Relaxed point defects in PbMg31Zn8O40 (I4/m)

Each is one defect in a periodic cell, named by the atoms that it adds and removes. Nearby atoms may have rearranged, and its site needn't be the most stable one. Unless it was free, the lattice is the bulk crystal's, which may come from another functional.

One interstitial Pb atom (Mg31O40Pb2Zn8, charge +2), loosely relaxed in r2SCAN:
81
Lattice="-9.5186 0 0 0 -9.5186 0 -4.7593 -4.7593 8.4984" pbc="T T T"
O -8.44 -7.499 0.004
O -2.873 -5.778 0.031
Pb -9.399 -0.089 0.028
Zn -6.884 -2.685 1.173
O -2.81 -10.527 2.114
Mg -4.699 -9.65 2.127
O -6.774 -8.799 2.072
Pb -5.639 -6.834 2.076
O -10.44 -6.75 2.112
Zn -2.757 -5.776 2.137
Mg -9.573 -4.786 2.119
O -4.611 -4.598 2.143
O -1.838 -3.858 2.144
O -8.613 -2.789 2.078
Mg -1.856 -8.636 2.177
O -3.64 -7.843 2.156
Mg -8.591 -7.626 2.157
O -7.852 -5.698 2.168
Zn -3.735 -2.84 2.152
Mg -10.523 -1.969 2.169
O -5.658 -1.868 2.288
Mg -7.776 -10.392 2.408
O -9.577 -9.548 2.412
Zn -6.506 -4.402 2.536
O -4.764 -9.566 4.245
O -8.522 -7.67 4.223
Mg -10.451 -6.725 4.209
O -2.839 -5.805 4.228
O -9.511 -4.781 4.235
Mg -11.41 -3.868 4.25
O -10.468 -11.498 4.251
Mg -5.674 -11.487 4.311
O -7.609 -10.545 4.324
Mg -2.853 -10.524 4.266
Mg -6.655 -8.661 4.331
O -11.427 -8.621 4.277
Mg -3.773 -7.716 4.299
Mg -4.62 -4.796 4.282
O -6.662 -3.857 4.336
Mg -8.564 -2.907 4.281
O -3.761 -2.894 4.303
Mg -9.555 -9.551 4.379
O -5.737 -6.733 4.409
Mg -7.686 -5.816 4.371
O -10.398 -6.669 6.215
O -4.732 -4.815 6.227
O -8.505 -12.476 6.33
Zn -10.48 -11.481 6.279
O -12.43 -10.51 6.331
Mg -4.778 -9.617 6.342
Zn -11.429 -8.632 6.326
Zn -8.488 -7.712 6.305
Mg -12.314 -5.837 6.295
Mg -9.487 -4.742 6.286
Mg -3.749 -12.405 6.352
O -5.657 -11.515 6.395
Zn -7.597 -10.567 6.384
O -9.487 -9.543 6.374
O -6.624 -8.664 6.379
O -3.85 -7.659 6.364
Mg -5.762 -6.733 6.37
O -7.601 -5.731 6.403
O -11.445 -3.954 6.357
Mg -6.631 -3.85 6.367
Mg -10.134 -6.579 8.109
O -10.41 -11.51 8.236
Mg -13.584 -7.772 8.319
Mg -11.342 -13.414 8.409
Mg -8.516 -12.432 8.4
Mg -12.38 -10.496 8.414
Mg -9.477 -9.564 8.425
O -11.382 -8.774 8.394
O -8.564 -7.67 8.449
O -12.014 -6.029 8.381
O -6.717 -13.324 8.478
Mg -5.704 -11.442 8.492
O -4.796 -9.588 8.475
Mg -6.742 -8.684 8.496
O -5.86 -6.899 8.471
Mg -7.581 -5.759 8.489
O -9.446 -4.778 8.471

One interstitial Pb atom (Mg31O40Pb2Zn8, charge +1, atomic moments summing to 0.8 μB), loosely relaxed in r2SCAN:
81
Lattice="-9.5186 0 0 0 -9.5186 0 -4.7593 -4.7593 8.4984" pbc="T T T"
O -2.86 -5.774 0.002
Mg -1.973 -3.919 0
Pb -9.413 -0.078 0.023
Zn -6.867 -2.837 1.254
O -2.798 -10.51 2.11
Mg -4.676 -9.611 2.122
O -6.793 -8.783 2.076
Pb -5.653 -6.821 2.063
O -10.465 -6.747 2.114
Zn -2.752 -5.765 2.143
Mg -9.55 -4.758 2.124
O -1.83 -3.848 2.143
O -8.714 -2.739 2.069
Mg -1.861 -8.625 2.174
O -3.646 -7.833 2.16
Mg -8.612 -7.646 2.175
O -4.49 -4.677 2.192
Zn -3.773 -2.844 2.152
Mg -10.543 -1.96 2.166
O -5.591 -1.79 2.223
Mg -7.758 -10.422 2.328
O -7.901 -5.794 2.257
O -9.574 -9.524 2.407
Zn -6.5 -4.471 2.59
O -4.757 -9.555 4.247
Mg -10.452 -6.711 4.226
Mg -11.411 -3.868 4.249
O -10.48 -11.489 4.254
Mg -5.674 -11.493 4.265
O -7.593 -10.561 4.277
Mg -2.86 -10.526 4.26
Mg -6.66 -8.67 4.318
O -11.425 -8.616 4.273
O -8.541 -7.69 4.258
Mg -3.781 -7.7 4.301
O -2.82 -5.811 4.272
O -9.519 -4.774 4.251
Mg -4.601 -4.804 4.294
Mg -8.556 -2.911 4.252
O -3.762 -2.893 4.302
Mg -9.536 -9.565 4.364
O -5.738 -6.741 4.402
Mg -7.703 -5.833 4.384
O -6.645 -3.883 4.386
O -10.392 -6.642 6.248
O -4.725 -4.814 6.235
O -8.51 -12.478 6.319
Zn -10.479 -11.476 6.271
O -12.441 -10.526 6.309
O -9.444 -9.573 6.349
Mg -4.772 -9.604 6.339
Zn -11.418 -8.631 6.275
Zn -8.508 -7.714 6.331
Mg -12.313 -5.842 6.324
Mg -9.493 -4.748 6.306
Mg -3.755 -12.4 6.351
O -5.657 -11.508 6.387
Zn -7.583 -10.573 6.359
O -6.622 -8.665 6.371
O -3.869 -7.643 6.359
Mg -5.766 -6.739 6.366
O -7.601 -5.735 6.409
O -11.454 -3.953 6.372
Mg -6.633 -3.85 6.374
O -10.407 -11.501 8.224
O -11.354 -8.73 8.221
Mg -10.183 -6.605 8.18
Mg -13.556 -7.738 8.334
Mg -11.355 -13.407 8.418
Mg -8.518 -12.415 8.387
Mg -12.362 -10.459 8.399
Mg -9.479 -9.557 8.415
O -5.868 -6.886 8.448
O -6.732 -13.313 8.473
O -13.197 -12.232 8.493
Mg -5.698 -11.426 8.492
O -4.776 -9.572 8.478
O -8.562 -7.672 8.453
O -12.056 -6.061 8.463
Mg -7.597 -5.762 8.484
O -9.459 -4.768 8.464

O in place of one Mg atom (Mg30O41PbZn8, charge +2), loosely relaxed in r2SCAN:
80
Lattice="-9.5186 0 0 0 -9.5186 0 -4.7593 -4.7593 8.4984" pbc="T T T"
O -1.953 -8.578 0.001
Mg -3.894 -7.472 0.011
O -2.844 -5.677 0.007
Mg -1.926 -3.833 0.002
O -3.815 -2.784 0.011
Mg -5.761 -1.959 0.001
Mg -2.804 -1.013 0.004
O -4.938 -9.454 0.148
O -6.252 -8.77 0.414
O -6.57 -8.724 1.871
Mg -7.595 -10.613 2.133
O -2.813 -10.423 2.101
O -9.471 -9.509 2.142
Mg -1.942 -8.514 2.149
O -3.834 -7.662 2.112
Mg -8.582 -7.535 2.113
O -10.461 -6.683 2.115
Zn -5.666 -6.57 2.051
O -7.628 -5.749 2.102
Zn -2.84 -5.694 2.145
Mg -9.519 -4.762 2.121
O -4.74 -4.708 2.137
Zn -6.673 -3.816 2.137
O -1.867 -3.787 2.112
O -8.607 -2.874 2.137
Zn -3.808 -2.843 2.149
O -5.712 -1.862 2.121
Mg -4.663 -9.575 2.246
Mg -10.49 -1.944 2.171
O -10.456 -11.401 4.218
O -7.596 -10.449 4.193
O -11.409 -8.56 4.213
O -8.509 -7.634 4.163
Mg -3.821 -7.604 4.248
Mg -10.47 -6.665 4.234
O -5.738 -6.681 4.239
Mg -7.612 -5.708 4.225
O -2.874 -5.73 4.243
O -9.51 -4.781 4.22
Mg -4.756 -4.747 4.191
Mg -11.434 -3.809 4.213
Mg -5.71 -11.436 4.261
Mg -2.813 -10.473 4.28
Mg -9.506 -9.522 4.301
O -4.777 -9.513 4.256
O -6.671 -3.81 4.275
Mg -8.593 -2.862 4.252
O -3.815 -2.836 4.255
Mg -6.661 -8.576 4.389
O -11.458 -3.848 6.227
Mg -3.73 -12.347 6.335
O -9.478 -9.453 6.346
Zn -11.429 -8.58 6.35
O -3.851 -7.615 6.341
Mg -5.73 -6.694 6.327
Mg -12.319 -5.738 6.328
O -4.772 -4.766 6.323
Mg -9.597 -4.724 6.294
Mg -6.722 -3.768 6.344
O -8.588 -12.422 6.401
O -5.713 -11.444 6.368
O -12.408 -10.477 6.371
Zn -7.637 -10.472 6.366
Mg -4.753 -9.536 6.377
O -6.625 -8.543 6.405
Zn -8.58 -7.573 6.357
O -10.467 -6.604 6.379
O -7.631 -5.666 6.417
Zn -10.523 -11.512 6.457
Pb -14.175 -14.254 8.48
O -13.445 -12.264 8.496
Mg -5.758 -11.33 8.479
O -10.368 -11.167 8.483
Mg -12.281 -10.485 8.485
O -4.771 -9.524 8.496
Mg -9.495 -9.419 8.47
O -11.423 -8.554 8.493
Mg -13.332 -7.761 8.472
O -5.735 -6.679 8.497
O -12.472 -5.984 8.48

O in place of one Mg atom (Mg30O41PbZn8, charge -2), loosely relaxed in r2SCAN:
80
Lattice="-9.5186 0 0 0 -9.5186 0 -4.7593 -4.7593 8.4984" pbc="T T T"
Pb -9.229 -9.421 0.008
O -7.248 -8.821 1.469
Mg -4.68 -9.54 2.044
Zn -5.651 -6.565 2.03
Mg -7.631 -10.632 2.085
O -2.838 -10.455 2.122
Mg -1.9 -8.548 2.113
O -3.722 -7.628 2.126
Mg -8.597 -7.518 2.076
O -10.441 -6.658 2.116
O -7.639 -5.698 2.116
Zn -2.825 -5.728 2.117
Mg -9.522 -4.752 2.089
O -4.737 -4.726 2.121
Zn -6.673 -3.8 2.092
O -1.878 -3.806 2.13
O -8.628 -2.873 2.115
Zn -3.795 -2.825 2.12
Mg -10.513 -1.906 2.124
O -5.712 -1.86 2.125
O -9.672 -9.573 2.35
O -6.236 -8.386 2.45
O -10.484 -11.453 4.242
Mg -5.7 -11.407 4.222
O -7.605 -10.475 4.184
Mg -2.832 -10.459 4.248
O -11.43 -8.541 4.244
O -8.532 -7.602 4.185
Mg -3.818 -7.616 4.229
Mg -10.453 -6.664 4.23
Mg -7.59 -5.701 4.23
O -2.839 -5.731 4.231
O -9.504 -4.775 4.212
Mg -4.748 -4.751 4.181
Mg -11.424 -3.823 4.22
O -6.683 -3.782 4.219
Mg -8.601 -2.874 4.244
O -3.808 -2.835 4.228
Mg -9.526 -9.532 4.295
O -4.717 -9.539 4.271
Mg -6.654 -8.564 4.346
O -5.691 -6.626 4.288
O -4.77 -4.737 6.154
O -11.463 -3.865 6.222
O -8.582 -12.42 6.332
O -5.737 -11.413 6.302
O -12.379 -10.458 6.323
Zn -7.639 -10.503 6.341
O -9.476 -9.491 6.332
Zn -8.547 -7.58 6.34
O -3.857 -7.633 6.318
O -10.426 -6.643 6.307
O -7.575 -5.681 6.338
Mg -6.669 -3.782 6.347
Mg -3.752 -12.352 6.351
Zn -10.535 -11.556 6.435
Mg -4.751 -9.537 6.361
Zn -11.424 -8.557 6.354
O -6.636 -8.559 6.352
Mg -5.704 -6.644 6.352
Mg -12.318 -5.742 6.355
Mg -9.576 -4.742 6.427
O -13.473 -11.982 8.372
Mg -5.79 -11.345 8.441
Mg -9.487 -9.487 8.441
Mg -13.348 -7.73 8.439
O -12.265 -6.145 8.374
O -6.804 -13.215 8.459
Mg -8.673 -12.411 8.487
O -10.361 -11.282 8.471
Mg -12.268 -10.496 8.464
O -7.618 -10.424 8.479
O -4.82 -9.46 8.473
O -11.388 -8.656 8.483
Mg -6.701 -8.577 8.474
O -8.576 -7.633 8.488
O -5.825 -6.791 8.474
Mg -10.409 -6.631 8.474
Mg -7.578 -5.703 8.459
O -9.372 -4.851 8.483

O in place of one Mg atom (Mg30O41PbZn8, charge -4), loosely relaxed in r2SCAN:
80
Lattice="-9.5186 0 0 0 -9.5186 0 -4.7593 -4.7593 8.4984" pbc="T T T"
Mg -1.129 -6.552 0.004
Mg -7.534 -5.955 0.016
O -2.86 -5.621 0.038
Mg -4.731 -4.716 0.012
O -6.641 -3.898 -0.001
Mg -1.902 -3.775 0.006
Mg -8.559 -2.912 0.005
O -3.795 -2.852 0
O -1.026 -1.969 0.01
Mg -5.641 -1.885 0.013
O -4.619 -0.107 0.012
O -0.07 -4.629 0.069
O -7.512 -7.762 0.8
Zn -5.929 -7.143 1.831
Mg -7.538 -10.478 2.131
O -2.781 -10.429 2.122
Mg -4.706 -9.599 2.106
Mg -1.875 -8.541 2.102
O -3.81 -7.695 2.135
O -10.408 -6.695 2.112
Zn -2.939 -5.771 2.12
Mg -9.499 -4.753 2.106
O -4.711 -4.719 2.113
Zn -6.659 -3.873 2.099
O -1.849 -3.797 2.136
Zn -3.764 -2.871 2.114
O -8.59 -2.833 2.137
O -5.668 -1.95 2.13
Mg -10.423 -1.865 2.087
O -7.664 -5.645 2.242
O -9.514 -9.494 2.342
Mg -8.517 -7.602 2.38
O -6.444 -8.893 2.598
Mg -4.793 -4.849 4.121
O -10.466 -11.454 4.187
Mg -5.756 -11.419 4.192
O -7.706 -10.532 4.228
Mg -2.783 -10.45 4.213
O -11.393 -8.527 4.2
O -2.836 -5.771 4.205
O -9.519 -4.787 4.236
Mg -11.385 -3.843 4.169
O -6.68 -3.825 4.238
Mg -8.585 -2.872 4.24
O -3.782 -2.849 4.166
Mg -9.516 -9.557 4.324
Mg -3.84 -7.668 4.263
O -8.549 -7.58 4.329
Mg -10.47 -6.665 4.259
O -5.704 -6.704 4.328
Mg -7.561 -5.702 4.28
O -4.632 -9.604 4.379
Mg -6.571 -8.623 4.444
Mg -3.683 -12.455 6.097
O -6.032 -11.381 6.139
O -4.73 -4.765 6.096
O -12.189 -10.436 6.216
O -11.453 -3.905 6.178
O -8.648 -12.476 6.347
Zn -7.727 -10.485 6.347
Zn -10.525 -11.574 6.448
O -9.451 -9.441 6.362
Zn -11.417 -8.577 6.395
O -6.599 -8.53 6.426
Zn -8.508 -7.573 6.393
O -3.798 -7.609 6.375
O -10.453 -6.635 6.352
Mg -5.659 -6.641 6.415
Mg -12.336 -5.759 6.374
O -7.558 -5.659 6.378
Mg -9.574 -4.765 6.438
Mg -6.655 -3.76 6.355
Mg -4.697 -9.778 6.494
O -13.776 -11.65 7.667
O -10.246 -11.253 8.421
Pb -13.813 -13.858 8.494
O -6.829 -13.178 8.489
Mg -8.669 -12.437 8.48
O -12.235 -6.025 8.496
Mg -7.532 -5.663 8.487

O in place of one Mg atom (Mg30O41PbZn8, charge +1, atomic moments summing to 0.9 μB), loosely relaxed in r2SCAN:
80
Lattice="-9.5186 0 0 0 -9.5186 0 -4.7593 -4.7593 8.4984" pbc="T T T"
O -7.662 -1.148 0.006
O -6.219 -8.362 1.318
Mg -4.657 -9.541 2.044
Zn -5.622 -6.544 2.044
O -2.811 -10.453 2.108
Mg -1.927 -8.54 2.143
O -3.743 -7.635 2.096
Mg -8.636 -7.515 2.149
O -10.456 -6.672 2.116
O -7.63 -5.745 2.098
Zn -2.82 -5.716 2.111
Mg -9.518 -4.758 2.112
O -4.744 -4.722 2.107
Zn -6.673 -3.81 2.105
O -1.868 -3.802 2.097
O -8.623 -2.88 2.12
Zn -3.8 -2.821 2.119
O -5.727 -1.834 2.098
Mg -7.64 -10.653 2.157
O -9.588 -9.551 2.151
Mg -10.517 -1.943 2.151
O -7.071 -8.75 2.382
O -10.477 -11.417 4.217
Mg -5.706 -11.418 4.227
O -7.644 -10.513 4.239
Mg -2.846 -10.465 4.241
O -4.772 -9.51 4.198
O -11.422 -8.564 4.217
O -8.587 -7.614 4.237
Mg -3.812 -7.617 4.213
O -5.717 -6.676 4.193
Mg -7.614 -5.708 4.23
O -2.872 -5.725 4.233
O -9.511 -4.774 4.222
Mg -4.746 -4.746 4.176
Mg -11.428 -3.819 4.207
O -6.656 -3.811 4.237
O -3.822 -2.844 4.225
Mg -9.533 -9.534 4.306
Mg -6.672 -8.588 4.346
Mg -10.476 -6.654 4.255
Mg -8.602 -2.883 4.263
O -11.465 -3.836 6.216
Mg -3.733 -12.347 6.319
O -5.689 -11.446 6.337
Mg -4.753 -9.533 6.348
Zn -8.578 -7.573 6.348
O -3.844 -7.602 6.336
Mg -5.719 -6.695 6.305
Mg -12.314 -5.715 6.32
O -7.548 -5.699 6.336
O -4.744 -4.764 6.31
Mg -6.696 -3.78 6.314
O -8.566 -12.425 6.367
Zn -10.522 -11.52 6.4
O -12.415 -10.475 6.356
Zn -7.637 -10.497 6.355
O -9.507 -9.489 6.354
Zn -11.429 -8.567 6.352
O -6.611 -8.557 6.37
O -10.485 -6.617 6.367
Mg -9.586 -4.728 6.404
O -10.372 -11.22 8.437
Mg -9.485 -9.44 8.448
Pb -14.165 -14.24 8.488
O -6.64 -13.32 8.467
Mg -8.669 -12.376 8.469
O -13.455 -12.247 8.492
Mg -5.762 -11.34 8.454
Mg -12.299 -10.503 8.475
O -7.602 -10.464 8.471
O -4.766 -9.517 8.478
Mg -6.68 -8.6 8.473
O -11.413 -8.547 8.491
Mg -13.313 -7.733 8.457
O -8.535 -7.619 8.481
O -5.721 -6.678 8.473
Mg -10.443 -6.605 8.482
Mg -7.601 -5.755 8.451
O -9.345 -4.839 8.451

O in place of one Mg atom (Mg30O41PbZn8, charge -1, atomic moments summing to 0.9 μB), loosely relaxed in r2SCAN:
80
Lattice="-9.5186 0 0 0 -9.5186 0 -4.7593 -4.7593 8.4984" pbc="T T T"
Pb -9.282 -9.43 0.014
O -7.249 -8.821 1.487
Mg -4.679 -9.538 2.046
Zn -5.645 -6.562 2.029
Mg -7.627 -10.634 2.116
O -2.832 -10.458 2.119
Mg -1.911 -8.546 2.122
O -3.717 -7.631 2.11
Mg -8.591 -7.515 2.108
O -10.438 -6.667 2.111
O -7.643 -5.708 2.102
Zn -2.827 -5.725 2.114
Mg -9.519 -4.758 2.096
O -4.74 -4.721 2.121
Zn -6.67 -3.807 2.098
O -1.87 -3.806 2.114
O -8.623 -2.873 2.11
Zn -3.801 -2.825 2.117
Mg -10.518 -1.924 2.13
O -5.723 -1.852 2.112
O -9.659 -9.574 2.262
O -6.24 -8.382 2.453
O -10.476 -11.439 4.224
Mg -5.699 -11.405 4.222
O -7.613 -10.47 4.184
Mg -2.833 -10.461 4.247
O -11.414 -8.55 4.228
O -8.536 -7.61 4.185
Mg -3.818 -7.618 4.223
Mg -10.453 -6.66 4.234
Mg -7.59 -5.702 4.233
O -2.844 -5.73 4.229
O -9.503 -4.774 4.213
Mg -4.747 -4.753 4.191
Mg -11.42 -3.822 4.212
O -6.673 -3.787 4.231
Mg -8.599 -2.875 4.248
O -3.812 -2.844 4.227
Mg -9.523 -9.531 4.282
O -4.713 -9.54 4.272
O -5.685 -6.616 4.3
Mg -6.651 -8.565 4.352
O -4.756 -4.739 6.233
O -11.464 -3.858 6.217
O -8.574 -12.419 6.345
Mg -3.747 -12.345 6.321
O -5.731 -11.42 6.308
O -12.385 -10.471 6.34
Zn -7.641 -10.496 6.344
O -9.481 -9.484 6.331
Zn -11.421 -8.566 6.348
Zn -8.555 -7.578 6.345
O -3.846 -7.63 6.322
Mg -5.709 -6.659 6.345
O -10.446 -6.632 6.33
Mg -12.315 -5.74 6.323
O -7.571 -5.684 6.341
Mg -6.683 -3.779 6.336
Zn -10.527 -11.552 6.436
Mg -4.748 -9.537 6.352
O -6.625 -8.554 6.365
Mg -9.576 -4.737 6.424
O -13.49 -12.074 8.373
Mg -5.794 -11.34 8.443
Mg -9.493 -9.477 8.443
Mg -13.338 -7.746 8.439
O -12.346 -6.073 8.378
O -6.733 -13.26 8.46
Mg -8.674 -12.404 8.488
O -10.374 -11.272 8.471
Mg -12.277 -10.509 8.464
O -7.615 -10.436 8.476
O -4.8 -9.49 8.471
O -11.402 -8.61 8.481
Mg -6.692 -8.576 8.474
O -8.562 -7.625 8.486
O -5.78 -6.74 8.472
Mg -10.429 -6.608 8.476
Mg -7.597 -5.717 8.458
O -9.374 -4.837 8.483

O in place of one Mg atom (Mg30O41PbZn8, charge -3, atomic moments summing to 0.9 μB), loosely relaxed in r2SCAN:
80
Lattice="-9.5186 0 0 0 -9.5186 0 -4.7593 -4.7593 8.4984" pbc="T T T"
Pb -9.2 -9.289 0.002
Mg -7.509 -5.89 0.008
O -2.852 -5.633 0.016
O -0.047 -4.683 0.025
Mg -1.907 -3.8 0.001
Mg -8.554 -2.942 0.001
O -1.041 -2.016 0.006
Mg -5.638 -1.882 0.005
O -4.625 -0.099 0.006
O -7.511 -7.905 0.709
Zn -5.858 -6.941 1.935
Mg -7.534 -10.478 2.123
O -2.788 -10.432 2.123
Mg -4.743 -9.55 2.089
Mg -1.886 -8.541 2.114
O -3.809 -7.668 2.135
O -10.398 -6.705 2.116
Zn -2.906 -5.747 2.119
Mg -9.495 -4.778 2.102
O -4.726 -4.729 2.116
Zn -6.658 -3.846 2.101
O -1.849 -3.813 2.136
O -8.589 -2.852 2.135
Zn -3.774 -2.852 2.117
Mg -10.441 -1.89 2.11
O -5.677 -1.91 2.138
O -7.632 -5.697 2.195
Mg -8.502 -7.645 2.336
O -9.505 -9.52 2.371
O -6.523 -8.759 2.5
Mg -4.777 -4.82 4.136
O -10.467 -11.448 4.214
Mg -5.724 -11.42 4.212
O -7.643 -10.523 4.247
Mg -2.806 -10.448 4.219
O -11.405 -8.537 4.219
Mg -3.83 -7.639 4.246
O -2.833 -5.763 4.209
O -9.503 -4.787 4.226
Mg -11.393 -3.838 4.183
O -6.675 -3.81 4.241
Mg -8.579 -2.872 4.239
O -3.789 -2.841 4.182
Mg -9.511 -9.561 4.34
O -4.677 -9.561 4.309
O -8.543 -7.59 4.312
Mg -10.459 -6.668 4.254
O -5.706 -6.684 4.295
Mg -7.573 -5.698 4.274
Mg -6.601 -8.602 4.392
O -4.736 -4.762 6.111
Mg -3.722 -12.406 6.161
O -5.854 -11.385 6.221
O -11.451 -3.88 6.181
O -8.609 -12.445 6.344
Zn -7.663 -10.496 6.349
O -12.299 -10.444 6.261
O -10.449 -6.636 6.347
Zn -10.531 -11.559 6.443
Mg -4.72 -9.605 6.42
O -9.465 -9.471 6.364
Zn -11.415 -8.576 6.384
O -6.6 -8.547 6.395
Zn -8.525 -7.577 6.384
O -3.821 -7.616 6.36
Mg -5.681 -6.645 6.389
Mg -12.321 -5.742 6.371
O -7.556 -5.665 6.373
Mg -9.573 -4.749 6.438
Mg -6.659 -3.764 6.357
O -13.677 -11.851 7.912
O -10.278 -11.251 8.449
O -6.84 -13.181 8.488
Mg -8.679 -12.427 8.486
Mg -5.863 -11.324 8.49
Mg -9.484 -9.478 8.497
O -11.402 -8.665 8.494
O -8.559 -7.621 8.496
O -12.237 -6.057 8.486
Mg -7.558 -5.68 8.49

O in place of one Zn atom (Mg31O41PbZn7, charge +2, atomic moments summing to 1.8 μB), loosely relaxed in r2SCAN:
80
Lattice="-9.5186 0 0 0 -9.5186 0 -4.7593 -4.7593 8.4984" pbc="T T T"
Pb -9.489 -9.511 0
Mg -6.552 -8.483 0.041
Mg -3.888 -7.551 0.033
Mg -7.529 -5.684 0.025
Mg -4.775 -4.797 0.003
O -2.831 -10.456 2.107
O -9.542 -9.547 2.149
Mg -4.796 -9.465 2.119
O -6.763 -8.742 2.095
O -3.689 -7.701 2.12
O -10.421 -6.7 2.101
Zn -2.898 -5.76 2.129
O -7.751 -5.635 2.121
Mg -9.57 -4.747 2.109
O -4.678 -4.608 2.114
Zn -6.659 -3.871 2.127
O -1.885 -3.798 2.118
O -8.622 -2.83 2.106
Zn -3.787 -2.788 2.108
O -5.706 -1.888 2.113
Mg -7.583 -10.574 2.158
Mg -1.885 -8.549 2.161
Mg -8.445 -7.546 2.157
Mg -10.512 -1.953 2.174
O -5.677 -6.598 2.765
O -10.479 -11.418 4.239
Mg -5.699 -11.426 4.234
O -7.629 -10.517 4.231
Mg -2.851 -10.46 4.247
O -4.771 -9.493 4.227
Mg -6.711 -8.679 4.198
O -11.382 -8.573 4.23
Mg -3.717 -7.67 4.217
O -8.523 -7.606 4.206
Mg -10.452 -6.667 4.224
O -5.714 -6.646 4.161
O -2.894 -5.726 4.248
Mg -7.716 -5.647 4.218
Mg -4.703 -4.654 4.167
Mg -11.427 -3.813 4.247
Mg -8.589 -2.859 4.244
Mg -9.513 -9.528 4.303
O -9.555 -4.749 4.254
O -6.641 -3.835 4.252
O -3.793 -2.83 4.275
Mg -3.75 -12.306 6.329
O -6.618 -8.543 6.326
Zn -8.564 -7.612 6.342
O -3.875 -7.572 6.338
Mg -12.335 -5.758 6.307
O -7.565 -5.695 6.345
O -4.78 -4.789 6.316
Mg -6.702 -3.772 6.312
O -8.546 -12.431 6.36
O -5.676 -11.455 6.373
Zn -10.468 -11.43 6.354
Zn -7.622 -10.496 6.357
O -12.426 -10.442 6.356
O -9.487 -9.494 6.357
Mg -4.765 -9.515 6.354
Zn -11.405 -8.581 6.361
Mg -5.758 -6.714 6.426
O -10.477 -6.632 6.357
Mg -9.546 -4.746 6.373
O -11.477 -3.86 6.376
O -10.473 -11.398 8.371
O -6.667 -13.316 8.477
O -13.287 -12.341 8.487
Mg -5.734 -11.334 8.495
O -7.624 -10.479 8.488
O -4.782 -9.509 8.475
O -11.411 -8.558 8.484
Mg -6.719 -8.616 8.495
Mg -13.299 -7.724 8.494
O -8.554 -7.616 8.474
Mg -10.432 -6.704 8.491
O -5.75 -6.687 8.496
O -12.369 -5.785 8.467
Mg -7.708 -5.719 8.493
O -9.521 -4.755 8.489

O in place of one Zn atom (Mg31O41PbZn7, charge -2), loosely relaxed in r2SCAN:
80
Lattice="-9.5186 0 0 0 -9.5186 0 -4.7593 -4.7593 8.4984" pbc="T T T"
Pb -9.465 -9.493 0.011
Mg -6.577 -8.494 0.019
Mg -3.869 -7.557 0.045
Mg -7.529 -5.686 0.017
Mg -4.762 -4.806 0.021
Mg -8.526 -2.943 0.003
O -6.799 -8.776 2.016
O -7.847 -5.571 2.038
Mg -7.592 -10.571 2.121
O -2.837 -10.454 2.094
Mg -4.814 -9.437 2.092
Mg -1.88 -8.555 2.12
O -3.684 -7.713 2.132
Mg -8.425 -7.519 2.121
O -10.436 -6.702 2.078
Zn -2.965 -5.79 2.132
Mg -9.6 -4.734 2.064
O -4.655 -4.622 2.1
Zn -6.611 -3.983 2.13
O -1.877 -3.806 2.133
O -8.643 -2.807 2.09
Zn -3.796 -2.814 2.119
Mg -10.514 -1.926 2.139
O -5.697 -1.892 2.123
O -9.586 -9.559 2.352
O -6.211 -6.638 3.456
Mg -6.674 -8.541 4.109
Mg -4.74 -4.781 4.147
O -10.496 -11.447 4.244
Mg -5.697 -11.427 4.206
O -7.604 -10.497 4.224
Mg -2.854 -10.469 4.226
O -4.766 -9.511 4.202
O -11.412 -8.575 4.246
Mg -3.698 -7.675 4.181
O -8.61 -7.605 4.216
Mg -10.452 -6.664 4.204
O -2.773 -5.724 4.238
Mg -7.727 -5.632 4.154
O -9.546 -4.733 4.239
Mg -11.434 -3.826 4.235
O -6.674 -3.798 4.229
Mg -8.58 -2.847 4.209
Mg -9.514 -9.515 4.305
O -3.78 -2.823 4.26
O -5.285 -6.687 4.612
O -4.724 -4.68 6.168
O -8.547 -12.419 6.299
Mg -3.766 -12.334 6.328
Zn -10.464 -11.438 6.341
O -5.679 -11.425 6.346
Zn -7.605 -10.488 6.327
O -12.421 -10.439 6.313
O -9.495 -9.501 6.35
Mg -4.765 -9.498 6.336
O -6.643 -8.568 6.299
Zn -8.546 -7.602 6.318
O -10.437 -6.631 6.319
Mg -12.342 -5.754 6.325
O -7.571 -5.671 6.334
Mg -6.663 -3.775 6.318
Zn -11.411 -8.566 6.366
O -3.79 -7.615 6.429
Mg -9.522 -4.747 6.36
O -11.446 -3.862 6.37
Mg -5.752 -6.705 6.475
O -10.434 -11.406 8.345
O -6.838 -13.217 8.436
O -13.213 -12.17 8.45
O -4.818 -9.495 8.434
O -8.581 -7.612 8.432
O -12.188 -5.902 8.434
Mg -5.722 -11.362 8.475
O -7.627 -10.45 8.469
O -11.381 -8.615 8.486
Mg -6.734 -8.615 8.492
O -5.864 -6.834 8.491
Mg -10.414 -6.722 8.492
Mg -7.675 -5.698 8.483
O -9.512 -4.756 8.472
